Relaxed structures: NbSe2IBr

Sheets with different numbers of (001) layers were taken from layered NbSe2IBr, stacked as in the bulk. Indices refer to the conventional cell of the ordered crystal (P-1). Each sheet stands free in vacuum, and its atoms and in-plane lattice relaxed.

NbSe2IBr (P-1), relaxed in rVV10:
{"group": "P-1", "cell": {"a": 6.877, "b": 6.995, "c": 7.696, "alpha": 64.32, "beta": 87.87, "gamma": 61.24}, "sites": [["Br", "2i", 0.1446, 0.2581, 0.2255], ["I", "2i", 0.0294, 0.1726, 0.7484], ["Nb", "2i", 0.2536, 0.6179, 0.9988], ["Se", "2i", 0.4189, 0.6808, 0.6708], ["Se", "2i", 0.4691, 0.2891, 0.8693]]}

NbSe2IBr (P-1), relaxed in r2SCAN+rVV10:
{"group": "P-1", "cell": {"a": 6.782, "b": 6.937, "c": 7.713, "alpha": 64.35, "beta": 87.21, "gamma": 61.11}, "sites": [["Br", "2i", 0.14, 0.2623, 0.2211], ["I", "2i", 0.0327, 0.1683, 0.753], ["Nb", "2i", 0.2535, 0.6174, 0.9992], ["Se", "2i", 0.4237, 0.6752, 0.6779], ["Se", "2i", 0.4711, 0.2902, 0.8715]]}

A sheet of NbSe2IBr (P-1), 1 layer, relaxed in r2SCAN+D3(BJ):
10
Lattice="6.7767 -0.0162 0 -3.3309 6.0959 0 0 0 17.4578" pbc="T T F"
Se 1.79 2.942 6.546
I 6.096 0.102 7.041
Br -1.436 3.676 7.201
Se 2.666 1.297 7.869
Nb 0.437 2.335 8.728
Nb 3.009 3.745 8.73
Se 0.78 4.782 9.589
Br 4.882 2.404 10.257
I -2.65 5.978 10.417
Se 1.656 3.137 10.912

A sheet of NbSe2IBr (P-1), 1 layer, relaxed in rVV10:
10
Lattice="6.8559 0.0008 0 -3.3545 6.1323 0 0 0 17.4578" pbc="T T F"
Se 1.813 2.981 6.511
I 6.16 0.123 7.018
Br -1.444 3.71 7.177
Se 2.707 1.293 7.854
Nb 0.446 2.354 8.727
Nb 3.055 3.779 8.731
Se 0.794 4.84 9.604
Br 4.945 2.423 10.281
I -2.658 6.01 10.44
Se 1.689 3.152 10.947

A sheet of NbSe2IBr (P-1), 1 layer, relaxed in r2SCAN+rVV10:
10
Lattice="6.7718 -0.0174 0 -3.3296 6.0886 0 0 0 17.4578" pbc="T T F"
Se 1.787 2.94 6.546
I 6.089 0.102 7.044
Br -1.436 3.673 7.203
Se 2.663 1.292 7.868
Nb 0.435 2.332 8.728
Nb 3.007 3.739 8.73
Se 0.779 4.779 9.59
Br 4.878 2.398 10.255
I -2.647 5.969 10.413
Se 1.655 3.131 10.912

A sheet of NbSe2IBr (P-1), 2 layers, relaxed in r2SCAN+D3(BJ):
20
Lattice="6.7806 -0.0169 0 -3.3334 6.0884 0 0 0 24.2284" pbc="T T F"
Se 1.783 2.949 6.515
I 6.096 0.113 7.01
Br -1.434 3.685 7.175
Se 2.666 1.304 7.833
Nb 0.44 2.339 8.7
Nb 3.007 3.751 8.695
Se 0.781 4.784 9.572
Br 4.881 2.396 10.21
I -2.641 5.966 10.377
Se 1.669 3.141 10.888
Se 4.819 0.461 13.341
I -0.985 3.74 13.851
Br 1.607 1.205 14.019
Se 2.373 4.906 14.656
Nb 6.048 1.262 15.528
Nb 0.147 5.939 15.533
Se 3.822 2.298 16.395
Br -2.192 6.021 17.054
I 0.392 3.489 17.218
Se 4.704 0.652 17.713

A sheet of NbSe2IBr (P-1), 2 layers, relaxed in rVV10:
20
Lattice="6.8667 0.0007 0 -3.3599 6.1312 0 0 0 24.2284" pbc="T T F"
Se 1.793 2.997 6.5
I 6.154 0.14 7.008
Br -1.456 3.727 7.172
Se 2.697 1.308 7.838
Nb 0.439 2.365 8.721
Nb 3.042 3.795 8.715
Se 0.782 4.851 9.603
Br 4.933 2.42 10.252
I -2.661 6.006 10.42
Se 1.69 3.169 10.946
Se 4.89 0.48 13.282
I -0.986 3.774 13.808
Br 1.647 1.229 13.976
Se 2.438 4.929 14.625
Nb 6.141 1.284 15.508
Nb 0.178 5.985 15.514
Se 3.883 2.341 16.39
Br -2.191 6.053 17.056
I 0.425 3.509 17.221
Se 4.787 0.652 17.728

A sheet of NbSe2IBr (P-1), 2 layers, relaxed in r2SCAN+rVV10:
20
Lattice="6.7769 -0.0186 0 -3.3332 6.0851 0 0 0 24.2284" pbc="T T F"
Se 1.787 2.946 6.514
I 6.098 0.11 7.014
Br -1.428 3.682 7.176
Se 2.67 1.298 7.832
Nb 0.445 2.335 8.7
Nb 3.012 3.745 8.695
Se 0.786 4.781 9.57
Br 4.884 2.388 10.209
I -2.633 5.96 10.378
Se 1.672 3.137 10.889
Se 4.811 0.461 13.339
I -0.993 3.741 13.85
Br 1.6 1.209 14.02
Se 2.364 4.901 14.658
Nb 6.039 1.262 15.529
Nb 0.139 5.938 15.533
Se 3.814 2.3 16.397
Br -2.198 6.02 17.052
I 0.385 3.488 17.214
Se 4.696 0.652 17.714

A sheet of NbSe2IBr (P-1), 4 layers, relaxed in r2SCAN+D3(BJ):
40
Lattice="6.7835 -0.0171 0 -3.3351 6.0859 0 0 0 37.7697" pbc="T T F"
Se 1.758 2.969 6.505
I 6.072 0.134 7.001
Br -1.46 3.706 7.166
Se 2.64 1.323 7.823
Nb 0.415 2.359 8.69
Nb 2.982 3.77 8.685
Se 0.756 4.803 9.564
Br 4.857 2.415 10.198
I -2.668 5.984 10.367
Se 1.645 3.16 10.878
Se 4.798 0.484 13.301
I -1.005 3.764 13.815
Br 1.598 1.233 13.986
Se 2.359 4.927 14.611
Nb 6.032 1.286 15.484
Nb 0.137 5.956 15.498
Se 3.81 2.315 16.372
Br -2.212 6.026 16.996
I 0.391 3.495 17.167
Se 4.707 0.671 17.681
Se 4.533 4.076 20.089
I 2.065 1.27 20.603
Br 1.333 4.824 20.774
Se 5.43 2.433 21.398
Nb 3.208 3.462 22.285
Nb -1.016 4.894 22.272
Se -3.238 5.923 23.159
Br 0.859 3.532 23.784
I 3.461 1 23.955
Se -2.342 4.28 24.468
Se 0.811 1.605 26.892
I 1.789 4.867 27.403
Br 4.383 2.333 27.572
Se -1.635 6.047 28.206
Nb -0.525 0.995 29.084
Nb 2.042 2.406 29.079
Se -0.183 3.442 29.946
Br 3.917 1.059 30.604
I 3.168 4.614 30.769
Se 0.698 1.796 31.265

A sheet of NbSe2IBr (P-1), 4 layers, relaxed in rVV10:
40
Lattice="6.8719 0.0002 0 -3.3629 6.1318 0 0 0 37.7697" pbc="T T F"
Se 1.768 3.025 6.494
I 6.134 0.167 7.002
Br -1.483 3.754 7.166
Se 2.672 1.336 7.832
Nb 0.413 2.392 8.714
Nb 3.018 3.822 8.708
Se 0.758 4.879 9.596
Br 4.911 2.448 10.244
I -2.69 6.034 10.415
Se 1.665 3.197 10.94
Se 4.855 0.513 13.268
I -1.018 3.809 13.795
Br 1.622 1.264 13.969
Se 2.409 4.964 14.607
Nb 6.111 1.319 15.489
Nb 0.152 6.014 15.505
Se 3.854 2.369 16.387
Br -2.231 6.069 17.025
I 0.41 3.524 17.199
Se 4.772 0.688 17.726
Se 4.601 4.126 20.044
I 2.091 1.29 20.571
Br 1.369 4.876 20.745
Se 5.519 2.445 21.382
Nb 3.262 3.495 22.281
Nb -1.015 4.931 22.265
Se -3.271 5.982 23.162
Br 0.879 3.55 23.801
I 3.519 1.005 23.975
Se -2.354 4.301 24.502
Se 0.836 1.617 26.83
I 1.828 4.912 27.355
Br 4.462 2.366 27.525
Se -1.62 6.067 28.173
Nb -0.517 0.991 29.061
Nb 2.087 2.421 29.055
Se -0.171 3.478 29.938
Br 3.984 1.06 30.603
I 3.239 4.647 30.768
Se 0.732 1.789 31.276

A sheet of NbSe2IBr (P-1), 4 layers, relaxed in r2SCAN+rVV10:
40
Lattice="6.7812 -0.0194 0 -3.336 6.0842 0 0 0 37.7697" pbc="T T F"
Se 1.763 2.967 6.491
I 6.077 0.131 6.992
Br -1.454 3.703 7.154
Se 2.645 1.318 7.808
Nb 0.421 2.356 8.677
Nb 2.988 3.765 8.672
Se 0.763 4.802 9.548
Br 4.862 2.408 10.184
I -2.659 5.98 10.355
Se 1.65 3.157 10.866
Se 4.799 0.481 13.294
I -1.004 3.762 13.807
Br 1.598 1.232 13.98
Se 2.358 4.92 14.607
Nb 6.032 1.282 15.479
Nb 0.136 5.953 15.492
Se 3.81 2.315 16.365
Br -2.211 6.022 16.991
I 0.392 3.492 17.164
Se 4.706 0.67 17.678
Se 4.53 4.073 20.092
I 2.063 1.27 20.606
Br 1.33 4.824 20.778
Se 5.425 2.427 21.405
Nb 3.203 3.46 22.29
Nb -1.018 4.893 22.278
Se -3.24 5.926 23.162
Br 0.856 3.53 23.79
I 3.458 0.999 23.962
Se -2.345 4.281 24.476
Se 0.804 1.605 26.904
I 1.777 4.866 27.415
Br 4.374 2.334 27.586
Se -1.645 6.044 28.222
Nb -0.534 0.996 29.098
Nb 2.033 2.405 29.093
Se -0.191 3.443 29.961
Br 3.908 1.058 30.616
I 3.158 4.611 30.778
Se 0.691 1.795 31.278
